Relaxed structures: P42/mnm SnO2(100) on P4/nmm NaMgAs(001)

4 cells of SnO2(100) on 3 of NaMgAs(001), with [001] along [110]; the film is strained by −2.6% and −3.7% in the plane and +3.8% along its normal. The learned potential PET-MAD placed the film on the substrate, for up to three pairs of terminations. DFT then relaxed up to 6 Å on each side of the interface, with the rest of the substrate held and the rest of the film rigid, and the same atoms of each slab alone.

The interface (18 As, 18 Mg, 18 Na, 64 O and 32 Sn atoms), relaxed in r2SCAN+rVV10:
150
Lattice="4.3654 4.3654 0 -8.7307 4.3654 0 0 0 56" pbc="T T F"
Na -4.372 2.186 7.575
Na -0.007 2.186 7.575
Na -4.372 6.552 7.575
As -6.559 4.369 8.496
As -2.193 4.369 8.496
As 2.172 4.369 8.496
Mg -2.192 2.184 10.055
Mg 2.173 2.184 10.055
Mg -4.378 4.365 10.053
Mg -0.012 4.365 10.053
Mg 4.353 4.365 10.053
Mg -2.192 6.549 10.055
As -0.008 2.185 11.583
As -4.373 6.55 11.583
As -0.008 6.55 11.583
Na -6.548 4.365 12.598
Na -2.183 4.365 12.598
Na 2.183 4.365 12.598
Na -4.365 2.183 14.506
Na 0 2.183 14.506
Na -4.365 6.548 14.506
As -6.548 4.365 15.551
As -2.183 4.365 15.551
As 2.183 4.365 15.551
Mg 0 0 17.094
Mg -2.183 2.183 17.094
Mg 2.183 2.183 17.094
Mg -4.365 4.365 17.094
Mg 0 4.365 17.094
Mg -2.183 6.548 17.094
As -4.365 2.183 18.637
As 0 2.183 18.637
As -4.365 6.548 18.637
Na -6.548 4.365 19.682
Na -2.183 4.365 19.682
Na 2.183 4.365 19.682
Na -4.365 2.183 21.59
Na 0 2.183 21.59
Na -4.365 6.548 21.59
As 2.176 4.34 22.604
As -6.565 4.368 22.611
As -2.21 4.366 22.594
Mg -2.192 2.169 24.148
Mg 2.162 2.173 24.237
Mg -0.018 4.347 24.153
Mg -4.399 4.365 24.161
Mg 4.355 4.365 24.196
Mg -2.204 6.538 24.164
As -0.043 2.198 25.685
As -4.374 6.542 25.714
As -0.004 6.519 25.67
Na -2.507 4.292 26.855
Na 2.159 4.502 26.973
Na -6.49 3.757 27.13
O -3.638 4.534 28.892
O -0.55 1.291 28.972
O 1.664 3.583 29.004
O -1.662 6.902 29.042
Sn 0.975 2.022 30.044
Sn -4.402 3.095 30.082
Sn 3.217 4.155 30.147
Sn -2.241 5.301 30.117
O -2.547 3.413 30.949
O -7.991 4.495 30.917
O -0.339 5.568 30.875
O -5.839 6.63 30.89
O 0.119 2.902 31.653
O -5.315 3.99 31.656
O 2.311 5.082 31.688
O -3.162 6.184 31.662
Sn -1.676 2.522 32.581
Sn -7.127 3.617 32.564
Sn 0.507 4.7 32.566
Sn -4.958 5.794 32.569
O -3.463 2.116 33.465
O -1.273 4.31 33.462
O -6.731 5.392 33.469
O -4.554 7.582 33.451
O -0.72 1.565 34.108
O 1.463 3.742 34.102
O -3.992 4.836 34.1
O -1.812 7.02 34.099
Sn 1.044 1.982 35.035
Sn -4.413 3.073 35.035
Sn 3.227 4.165 35.035
Sn -2.23 5.256 35.035
O -2.683 3.53 36.004
O -8.139 4.622 36.004
O -0.5 5.713 36.004
O -5.957 6.804 36.004
O 0.046 2.987 36.533
O -5.41 4.078 36.533
O 2.229 5.169 36.533
O -3.228 6.261 36.533
Sn -1.684 2.528 37.502
Sn -7.141 3.619 37.502
Sn 0.499 4.71 37.502
Sn -4.958 5.802 37.502
O -3.416 2.074 38.469
O -1.233 4.257 38.469
O -6.69 5.348 38.469
O -4.507 7.531 38.469
O -0.688 1.526 39.002
O 1.495 3.709 39.002
O -3.962 4.801 39.002
O -1.779 6.983 39.002
Sn 1.044 1.982 39.97
Sn -4.413 3.073 39.97
Sn 3.227 4.165 39.97
Sn -2.23 5.256 39.97
O -2.683 3.53 40.939
O -8.139 4.622 40.939
O -0.5 5.713 40.939
O -5.957 6.804 40.939
O 0.046 2.987 41.467
O -5.41 4.078 41.467
O 2.229 5.169 41.467
O -3.228 6.261 41.467
Sn -1.684 2.528 42.437
Sn -7.141 3.619 42.437
Sn 0.499 4.71 42.437
Sn -4.958 5.802 42.437
O -3.449 2.112 43.351
O -1.267 4.295 43.351
O -6.723 5.386 43.351
O -4.541 7.569 43.351
O -0.723 1.569 43.992
O 1.46 3.752 43.992
O -3.997 4.843 43.992
O -1.814 7.026 43.992
Sn 1.054 1.975 44.901
Sn -4.403 3.066 44.901
Sn 3.236 4.157 44.901
Sn -2.22 5.249 44.901
O -2.593 3.44 45.767
O -8.05 4.531 45.767
O -0.411 5.623 45.767
O -5.867 6.714 45.767
O 0.18 2.852 46.536
O -5.277 3.943 46.536
O 2.362 5.034 46.536
O -3.094 6.126 46.536
Sn -1.711 2.559 47.376
Sn -7.167 3.651 47.376
Sn 0.472 4.742 47.376
Sn -4.985 5.834 47.376
O -3.254 1.921 48.428
O -1.071 4.104 48.428
O -6.528 5.195 48.428
O -4.345 7.378 48.428

The strained slab of P42/mnm SnO2(100) alone (64 O and 32 Sn atoms), relaxed in r2SCAN+rVV10:
96
Lattice="4.3654 4.3654 0 -8.7307 4.3654 0 0 0 33.6" pbc="T T F"
O -0.554 1.387 7.117
O 1.629 3.57 7.117
O -3.828 4.661 7.117
O -1.646 6.844 7.117
Sn 0.996 2.02 8.164
Sn -4.461 3.111 8.164
Sn 3.178 4.203 8.165
Sn -2.278 5.294 8.164
O -2.565 3.398 9.001
O -8.021 4.489 9.001
O -0.382 5.58 9.001
O -5.839 6.671 9.001
O 0.119 2.897 9.771
O -5.338 3.988 9.771
O 2.301 5.08 9.771
O -3.155 6.171 9.771
Sn -1.693 2.526 10.637
Sn -7.15 3.617 10.637
Sn 0.489 4.708 10.637
Sn -4.967 5.8 10.637
O -3.468 2.119 11.548
O -1.286 4.301 11.549
O -6.743 5.393 11.548
O -4.56 7.575 11.549
O -0.74 1.571 12.185
O 1.442 3.754 12.185
O -4.014 4.845 12.185
O -1.831 7.028 12.185
Sn 1.026 1.987 13.1
Sn -4.43 3.078 13.1
Sn 3.209 4.169 13.1
Sn -2.248 5.261 13.1
O -2.7 3.535 14.069
O -8.157 4.626 14.069
O -0.517 5.718 14.069
O -5.974 6.809 14.069
O 0.029 2.991 14.597
O -5.428 4.083 14.597
O 2.212 5.174 14.597
O -3.245 6.266 14.597
Sn -1.701 2.533 15.567
Sn -7.158 3.624 15.567
Sn 0.481 4.715 15.567
Sn -4.975 5.807 15.567
O -3.433 2.079 16.534
O -1.251 4.261 16.534
O -6.707 5.353 16.534
O -4.525 7.536 16.534
O -0.705 1.531 17.066
O 1.477 3.714 17.066
O -3.979 4.805 17.066
O -1.797 6.988 17.066
Sn 1.026 1.987 18.034
Sn -4.43 3.078 18.034
Sn 3.209 4.169 18.034
Sn -2.248 5.261 18.034
O -2.7 3.535 19.003
O -8.157 4.626 19.003
O -0.517 5.718 19.003
O -5.974 6.809 19.003
O 0.029 2.991 19.531
O -5.428 4.083 19.531
O 2.212 5.174 19.531
O -3.245 6.266 19.531
Sn -1.701 2.533 20.501
Sn -7.158 3.624 20.501
Sn 0.481 4.715 20.501
Sn -4.975 5.807 20.501
O -3.467 2.117 21.415
O -1.284 4.299 21.415
O -6.741 5.391 21.415
O -4.558 7.573 21.415
O -0.74 1.574 22.056
O 1.443 3.757 22.056
O -4.014 4.848 22.056
O -1.831 7.031 22.056
Sn 1.036 1.98 22.966
Sn -4.42 3.071 22.966
Sn 3.219 4.162 22.966
Sn -2.238 5.254 22.966
O -2.611 3.445 23.832
O -8.068 4.536 23.832
O -0.428 5.628 23.832
O -5.885 6.719 23.832
O 0.162 2.857 24.601
O -5.294 3.948 24.601
O 2.345 5.039 24.601
O -3.112 6.13 24.601
Sn -1.728 2.564 25.441
Sn -7.185 3.656 25.441
Sn 0.455 4.747 25.441
Sn -5.002 5.838 25.441
O -3.271 1.926 26.493
O -1.088 4.109 26.493
O -6.545 5.2 26.493
O -4.362 7.383 26.493
